Relaxed structures from a DFT study of CH2CC adsorbed on Al-terminated θ-CuAl2(001)

They can include metastable forms and reference structures, such as a clean host or a free molecule. Learned potentials proposed many of the starting structures, and made any amorphous part.

A slab (Al64C3Cu24H2), relaxed in rev-vdW-DF2 with the first 48 atoms held:
93
Lattice="12.0884 0 0 0 12.0884 0 0 0 22.5" pbc="T T F"
Al 3.979 0.957 6
Al 10.023 0.957 6
Al 0.957 2.065 6
Al 7.001 2.065 6
Al 5.088 3.979 6
Al 11.132 3.979 6
Al 2.065 5.088 6
Al 8.11 5.088 6
Al 3.979 7.001 6
Al 10.023 7.001 6
Al 0.957 8.11 6
Al 7.001 8.11 6
Al 5.088 10.023 6
Al 11.132 10.023 6
Al 2.065 11.132 6
Al 8.11 11.132 6
Cu 0 0 7.218
Cu 6.044 0 7.218
Cu 3.022 3.022 7.218
Cu 9.066 3.022 7.218
Cu 0 6.044 7.218
Cu 6.044 6.044 7.218
Cu 3.022 9.066 7.218
Cu 9.066 9.066 7.218
Al 2.065 0.957 8.435
Al 8.11 0.957 8.435
Al 5.088 2.065 8.435
Al 11.132 2.065 8.435
Al 0.957 3.979 8.435
Al 7.001 3.979 8.435
Al 3.979 5.088 8.435
Al 10.023 5.088 8.435
Al 2.065 7.001 8.435
Al 8.11 7.001 8.435
Al 5.088 8.11 8.435
Al 11.132 8.11 8.435
Al 0.957 10.023 8.435
Al 7.001 10.023 8.435
Al 3.979 11.132 8.435
Al 10.023 11.132 8.435
Cu 0 0 9.653
Cu 6.044 0 9.653
Cu 3.022 3.022 9.653
Cu 9.066 3.022 9.653
Cu 0 6.044 9.653
Cu 6.044 6.044 9.653
Cu 3.022 9.066 9.653
Cu 9.066 9.066 9.653
Al 3.939 0.971 10.804
Al 10.035 0.961 10.806
Al 6.979 2.079 10.807
Al 5.079 3.963 10.82
Al 11.148 3.975 10.845
Al 2.054 5.072 10.813
Al 8.138 5.07 10.791
Al 3.974 6.992 10.807
Al 10.026 6.973 10.777
Al 0.943 8.146 10.782
Al 5.09 10.017 10.848
Al 11.137 10.02 10.799
Al 8.113 11.128 10.806
Al 2.054 11.167 10.806
Al 0.946 2.061 10.935
Al 7.004 8.097 10.871
Cu 12.053 0.019 12.127
Cu 9.079 2.999 12.129
Cu 0.029 6.09 12.059
Cu 9.053 8.975 12.146
Cu 3.033 9.114 12.12
Cu 5.995 12.074 12.123
Cu 2.943 3.048 12.178
Cu 6.116 6.042 12.152
Al 8.045 0.893 13.101
Al 5.042 2.061 13.132
Al 6.937 3.898 13.089
Al 4.002 5.171 13.095
Al 8.473 6.627 13.068
Al 2.095 7.083 13.095
Al 5.114 8.132 13.124
Al 11.179 8.133 13.108
Al 0.938 10.035 13.12
Al 6.966 9.987 13.12
Al 9.947 11.057 13.09
Al 3.765 11.343 13.051
Al 10.43 4.765 13.442
Al 1.885 1.109 13.479
Al 10.654 1.647 13.472
Al 1.317 4.466 13.478
C 11.834 3.722 14.436
C 11.932 2.41 14.785
C 1.006 1.67 15.268
H 0.767 0.716 15.76
H 1.702 2.269 15.88

A slab (Al64C3Cu24H2), relaxed in rev-vdW-DF2 with the first 48 atoms held:
93
Lattice="12.0884 0 0 0 12.0884 0 0 0 22.5" pbc="T T F"
Al 3.979 0.957 6
Al 10.023 0.957 6
Al 0.957 2.065 6
Al 7.001 2.065 6
Al 5.088 3.979 6
Al 11.132 3.979 6
Al 2.065 5.088 6
Al 8.11 5.088 6
Al 3.979 7.001 6
Al 10.023 7.001 6
Al 0.957 8.11 6
Al 7.001 8.11 6
Al 5.088 10.023 6
Al 11.132 10.023 6
Al 2.065 11.132 6
Al 8.11 11.132 6
Cu 0 0 7.218
Cu 6.044 0 7.218
Cu 3.022 3.022 7.218
Cu 9.066 3.022 7.218
Cu 0 6.044 7.218
Cu 6.044 6.044 7.218
Cu 3.022 9.066 7.218
Cu 9.066 9.066 7.218
Al 2.065 0.957 8.435
Al 8.11 0.957 8.435
Al 5.088 2.065 8.435
Al 11.132 2.065 8.435
Al 0.957 3.979 8.435
Al 7.001 3.979 8.435
Al 3.979 5.088 8.435
Al 10.023 5.088 8.435
Al 2.065 7.001 8.435
Al 8.11 7.001 8.435
Al 5.088 8.11 8.435
Al 11.132 8.11 8.435
Al 0.957 10.023 8.435
Al 7.001 10.023 8.435
Al 3.979 11.132 8.435
Al 10.023 11.132 8.435
Cu 0 0 9.653
Cu 6.044 0 9.653
Cu 3.022 3.022 9.653
Cu 9.066 3.022 9.653
Cu 0 6.044 9.653
Cu 6.044 6.044 9.653
Cu 3.022 9.066 9.653
Cu 9.066 9.066 9.653
Al 3.963 0.935 10.833
Al 10.022 0.943 10.788
Al 0.948 2.04 10.831
Al 6.996 2.089 10.803
Al 11.139 3.944 10.807
Al 5.1 3.986 10.833
Al 2.091 5.095 10.832
Al 8.131 5.11 10.774
Al 3.987 7.021 10.85
Al 0.952 8.111 10.775
Al 5.115 10.007 10.785
Al 11.137 10.013 10.835
Al 2.058 11.118 10.839
Al 8.121 11.147 10.816
Al 10.042 7 10.913
Al 7.02 8.103 10.861
Cu 9.107 9.037 12.036
Cu 6.072 0.024 12.133
Cu 3.032 3.005 12.14
Cu 9.068 3.008 12.078
Cu -0.001 5.962 12.128
Cu 3.023 9.068 12.133
Cu 6.033 6.077 12.15
Cu 12.059 12.027 12.163
Al 9.914 5.077 13.049
Al 0.828 9.86 13.043
Al 2.118 0.875 13.106
Al 8.183 0.968 13.061
Al 5.207 2.19 13.07
Al 0.867 3.817 13.076
Al 3.905 5.146 13.105
Al 2.046 6.995 13.128
Al 5.173 8.246 13.087
Al 3.999 11.129 13.129
Al 11.053 1.985 13.174
Al 7.082 4.052 13.162
Al 8.014 6.942 13.345
Al 6.977 10.152 13.29
Al 11.242 7.86 13.42
Al 10.017 11.156 13.367
C 8.797 9.678 13.976
C 9.005 8.363 14.452
C 10.164 7.956 15.206
H 10.134 6.97 15.685
H 10.648 8.734 15.814

A slab (Al64C3Cu24H2), relaxed in rev-vdW-DF2 with the first 48 atoms held:
93
Lattice="12.0884 0 0 0 12.0884 0 0 0 22.5" pbc="T T F"
Al 3.979 0.957 6
Al 10.023 0.957 6
Al 0.957 2.065 6
Al 7.001 2.065 6
Al 5.088 3.979 6
Al 11.132 3.979 6
Al 2.065 5.088 6
Al 8.11 5.088 6
Al 3.979 7.001 6
Al 10.023 7.001 6
Al 0.957 8.11 6
Al 7.001 8.11 6
Al 5.088 10.023 6
Al 11.132 10.023 6
Al 2.065 11.132 6
Al 8.11 11.132 6
Cu 0 0 7.218
Cu 6.044 0 7.218
Cu 3.022 3.022 7.218
Cu 9.066 3.022 7.218
Cu 0 6.044 7.218
Cu 6.044 6.044 7.218
Cu 3.022 9.066 7.218
Cu 9.066 9.066 7.218
Al 2.065 0.957 8.435
Al 8.11 0.957 8.435
Al 5.088 2.065 8.435
Al 11.132 2.065 8.435
Al 0.957 3.979 8.435
Al 7.001 3.979 8.435
Al 3.979 5.088 8.435
Al 10.023 5.088 8.435
Al 2.065 7.001 8.435
Al 8.11 7.001 8.435
Al 5.088 8.11 8.435
Al 11.132 8.11 8.435
Al 0.957 10.023 8.435
Al 7.001 10.023 8.435
Al 3.979 11.132 8.435
Al 10.023 11.132 8.435
Cu 0 0 9.653
Cu 6.044 0 9.653
Cu 3.022 3.022 9.653
Cu 9.066 3.022 9.653
Cu 0 6.044 9.653
Cu 6.044 6.044 9.653
Cu 3.022 9.066 9.653
Cu 9.066 9.066 9.653
Al 6.935 2.132 10.714
Al 11.198 9.957 10.714
Al 3.945 0.948 10.815
Al 0.929 2.069 10.808
Al 5.058 4.015 10.833
Al 11.135 3.951 10.808
Al 2.068 5.09 10.84
Al 8.118 5.087 10.827
Al 10.014 6.967 10.815
Al 0.993 8.08 10.833
Al 6.998 8.125 10.786
Al 5.103 10.02 10.786
Al 2.064 11.14 10.827
Al 8.101 11.123 10.845
Al 10.014 0.948 10.894
Al 3.982 7.004 10.864
Cu 12.056 0.012 12.144
Cu 2.996 3.03 12.127
Cu 9.078 2.99 12.144
Cu 0.007 6.018 12.127
Cu 9.053 9.021 12.097
Cu 5.999 12.075 12.097
Cu 6.04 6.104 12.158
Cu 3.082 9.062 12.158
Al 7.961 1.035 12.99
Al 10.102 10.982 12.991
Al 2.038 0.967 13.136
Al 5.099 2.105 13.084
Al 0.809 3.831 13.069
Al 6.957 3.968 13.099
Al 3.948 5.118 13.139
Al 10.033 5.06 13.136
Al 8.182 6.925 13.098
Al 2.096 6.97 13.139
Al 11.171 8.121 13.084
Al 5.391 8.413 13.071
Al 0.946 9.98 13.099
Al 3.903 11.204 13.098
Al 11.045 1.978 13.423
Al 7.295 10.317 13.426
C 8.581 11.603 14.421
C 9.391 0.324 14.993
C 10.354 1.287 15.335
H 11.228 0.877 15.864
H 9.944 2.16 15.865

A slab (Al64C3Cu24H2), relaxed in rev-vdW-DF2 with the first 48 atoms held:
93
Lattice="12.0884 0 0 0 12.0884 0 0 0 22.5" pbc="T T F"
Al 3.979 0.957 6
Al 10.023 0.957 6
Al 0.957 2.065 6
Al 7.001 2.065 6
Al 5.088 3.979 6
Al 11.132 3.979 6
Al 2.065 5.088 6
Al 8.11 5.088 6
Al 3.979 7.001 6
Al 10.023 7.001 6
Al 0.957 8.11 6
Al 7.001 8.11 6
Al 5.088 10.023 6
Al 11.132 10.023 6
Al 2.065 11.132 6
Al 8.11 11.132 6
Cu 0 0 7.218
Cu 6.044 0 7.218
Cu 3.022 3.022 7.218
Cu 9.066 3.022 7.218
Cu 0 6.044 7.218
Cu 6.044 6.044 7.218
Cu 3.022 9.066 7.218
Cu 9.066 9.066 7.218
Al 2.065 0.957 8.435
Al 8.11 0.957 8.435
Al 5.088 2.065 8.435
Al 11.132 2.065 8.435
Al 0.957 3.979 8.435
Al 7.001 3.979 8.435
Al 3.979 5.088 8.435
Al 10.023 5.088 8.435
Al 2.065 7.001 8.435
Al 8.11 7.001 8.435
Al 5.088 8.11 8.435
Al 11.132 8.11 8.435
Al 0.957 10.023 8.435
Al 7.001 10.023 8.435
Al 3.979 11.132 8.435
Al 10.023 11.132 8.435
Cu 0 0 9.653
Cu 6.044 0 9.653
Cu 3.022 3.022 9.653
Cu 9.066 3.022 9.653
Cu 0 6.044 9.653
Cu 6.044 6.044 9.653
Cu 3.022 9.066 9.653
Cu 9.066 9.066 9.653
Al 3.973 0.94 10.823
Al 10.009 0.945 10.77
Al 0.953 2.071 10.835
Al 6.996 2.076 10.806
Al 5.106 3.983 10.829
Al 11.137 3.967 10.806
Al 2.084 5.113 10.82
Al 8.122 5.112 10.79
Al 3.986 7.023 10.849
Al 10.034 6.998 10.838
Al 0.931 8.128 10.782
Al 6.996 8.131 10.818
Al 5.092 10.022 10.778
Al 11.123 10.038 10.875
Al 2.072 11.11 10.851
Al 8.116 11.132 10.887
Cu 9.084 9.103 12.04
Cu 6.074 0.005 12.146
Cu 3.03 3.033 12.131
Cu 9.062 3.028 12.076
Cu 12.059 6.039 12.137
Cu 6.044 6.089 12.147
Cu 3.03 9.062 12.15
Cu 0.057 12.078 12.142
Al 8.194 0.958 13.032
Al 5.247 8.306 13.044
Al 2.185 0.892 13.098
Al 11.109 2.055 13.116
Al 5.166 2.158 13.081
Al 0.892 3.908 13.084
Al 7.042 4.013 13.14
Al 9.993 5.027 13.098
Al 3.914 5.161 13.097
Al 2.041 6.998 13.128
Al 0.815 9.822 13.055
Al 8.105 6.872 13.233
Al 4.03 11.113 13.15
Al 11.06 7.924 13.412
Al 7.086 10.17 13.441
Al 10.162 11.308 13.353
C 9.169 8.366 13.976
C 8.767 9.621 14.488
C 9.663 10.482 15.214
H 10.515 10 15.713
H 9.223 11.312 15.779
